Relaxed point defects in Sc6Hf2N7 (Fm-3m)

Each is one defect in a periodic cell, named by the atoms that it adds and removes. Nearby atoms may have rearranged, and its site needn't be the most stable one. Unless it was free, the lattice is the bulk crystal's, which may come from another functional.

O in place of one N atom (Hf12N41OSc36), relaxed in r2SCAN:
90
Lattice="4.5053 9.0107 4.5053 -18.0214 -13.516 -4.5053 0 -18.0214 0" pbc="T T T"
Hf -11.262 -24.78 -2.254
Sc -13.516 -22.527 -2.307
N -11.263 -22.527 -2.254
N -13.516 -20.275 -2.252
Hf -11.263 -20.273 -2.252
N -9.011 -20.274 -2.253
N -11.264 -18.021 -2.252
N -13.516 -15.768 -2.252
Hf -11.264 -15.77 -2.253
N -9.011 -15.769 -2.252
Sc -13.517 -13.516 -2.307
N -11.262 -13.516 -2.253
Hf -11.262 -11.263 -2.254
N -9.011 -11.263 -2.253
N -13.516 -24.788 -2.244
Sc -9.011 -22.527 -2.197
Sc -13.516 -18.021 -2.199
Sc -9.011 -13.516 -2.198
N -13.516 -11.254 -2.244
Sc -13.516 -9.011 -2.229
N -11.272 -9.011 -2.244
N -11.264 -20.275 0
Sc -9.011 -20.329 0
Sc -11.318 -18.021 0
Sc -6.704 -18.021 0
N -4.505 -18.021 0
Sc -2.307 -18.021 0
N -11.264 -15.768 0
N -6.758 -15.769 0
Sc -4.506 -15.824 0
N -2.252 -15.769 0
Sc -9.01 -15.713 0
Sc 0 -15.712 0
Sc -11.209 -13.516 0
N -9.011 -13.516 0
Sc -6.813 -13.516 0
Sc -2.199 -13.516 0
N 0 -13.516 0
N -11.272 -11.255 0
Sc -9.01 -11.319 0
N -6.759 -11.263 0
N -2.252 -11.263 0
Sc 0 -11.32 0
Sc -4.505 -11.208 0
Sc -11.287 -9.011 0
Sc -6.702 -9.011 0
N -4.506 -9.011 0
Sc -2.307 -9.011 0
N -11.272 -6.767 0
N -6.758 -6.758 0
Sc -4.505 -6.813 0
Sc -9.011 -6.703 0
N -2.244 -6.749 0
Sc 0 -6.733 0
Sc -11.209 -4.505 0
N -9.01 -4.505 0
Sc -6.814 -4.505 0
Sc -2.229 -4.505 0
O 0 -4.505 0
N -6.757 -2.253 0
N -2.244 -2.261 0
Sc 0 -2.278 0
Sc -4.506 -2.197 0
Sc 0 -13.516 2.199
Sc -4.505 -9.011 2.197
N 0 -6.749 2.244
N -2.244 -4.505 2.244
Sc 0 -4.505 2.229
N 2.243 -4.505 2.243
N 0 -2.262 2.244
Sc -4.505 0 2.198
N -4.505 -15.768 2.252
N -2.252 -13.516 2.252
Hf -2.253 -11.265 2.252
N 0 -11.263 2.252
Hf 2.251 -11.26 2.251
N -2.253 -9.01 2.254
Sc 0 -9.011 2.307
N 2.253 -9.011 2.253
Hf -2.254 -6.758 2.254
Hf 2.254 -6.761 2.254
Hf -2.254 -2.253 2.254
Hf 2.254 -2.249 2.254
N -2.254 0 2.253
Sc 0 0 2.307
N 2.253 0 2.253
Hf 2.251 2.249 2.251
Hf -2.252 2.254 2.253
N 0 2.252 2.252
N 2.262 4.505 2.262
